Relaxed crystal structures

CsBeAs (C2/m), relaxed in HSEsol:
{"group": "C2/m", "cell": {"a": 13.91, "b": 3.846, "c": 6.581, "beta": 106.92}, "sites": [["Cs", "4i", 0.0907, 0, 0.3107], ["Be", "4i", 0.2157, 0, 0.9239], ["As", "4i", 0.358, 0, 0.1913]]}

LiSrSb (Pnma), relaxed in HSEsol:
{"group": "Pnma", "cell": {"a": 7.955, "b": 4.782, "c": 8.396}, "sites": [["Li", "4c", 0.1579, 0.25, 0.0753], ["Sr", "4c", 0.0038, 0.25, 0.7072], ["Sb", "4c", 0.2779, 0.25, 0.4061]]}
